Computed properties of YPt6B2 (P6/mmm)

This crystal was modelled from CaPt6B2 (P6/mmm; itself a constructed crystal) by replacing Ca by Y.

We optimised the atoms and lattice with plane-wave r2SCAN in our DFT code, keeping the symmetry. For comparison we relaxed it with PBEsol (our DFT code) and the machine-learned potential SevenNet-0.

Computing times, on virtual CPUs of a shared AMD EPYC server
Method | k-points | One run
r2SCAN (our DFT code) | 6×6×5 | 31 s on 1 CPU
PBEsol (our DFT code) | 6×6×5 | 13 s on 1 CPU
MS2 (GPAW) | 6×6×5 | not given
mBEEF (VASP) | 6×6×5 | not given
HSE06 (our DFT code) | 6×6×5 | 42 s on 4 CPUs
HSE12s (our DFT code) | 6×6×5 | 47 s on 4 CPUs
SevenNet-0 | n/a | under 1 s on 1 CPU
One run is the wall time to compute the 9-atom cell from scratch, at fixed geometry with those k-points, plus any analysis of its bands, orbitals and charges, which differs between methods.

The resistivity is only the part that phonons cause in a perfect, ordered crystal, by the Boltzmann equation with harmonic phonons and no thermal expansion. In tests, half of 74 compounds measured 1.1 to 2 times r2SCAN's value, or 1.2 to 2.1 times PBEsol's, in part from their defects. A quarter measured more, carbides often several times as much, and a few about a third less than was computed. Spin-orbit coupling is left out, and can matter with Pt: in tests with Ta, W, Re, Ir and Pt, leaving it out put the resistivity 4 to 36% low. The mean over directions is the inverse of the mean conductivity, and is near a polycrystal's value.

Property | r2SCAN | PBEsol | SevenNet-0
Formation energy (eV/atom) | −0.766 | −0.680 | −0.650
Volume per atom (Å³) | 16.34 | 16.08 | 16.86
Resistivity from phonons at 300 K (mean over directions), in μΩ cm | 8.25 | 8.30 | n/a
Bulk modulus (GPa) | n/a | 201 | 179

It has no band gap in r2SCAN. It has none in HSE06 or HSE12s either.

At 0 K, r2SCAN finds no imaginary vibration in a supercell of 72 atoms.

The crystal is hexagonal (P6/mmm). Its primitive cell in extended XYZ format, in Å:
9
Lattice="5.5487 0 0 -2.7744 4.8053 0 0 0 5.5155" pbc="T T T"
B 0 3.204 2.758
B 2.774 1.602 2.758
Y 0 0 0
Pt 2.774 0 1.352
Pt 2.774 0 4.163
Pt 1.387 2.403 1.352
Pt 1.387 2.403 4.163
Pt -1.387 2.403 1.352
Pt -1.387 2.403 4.163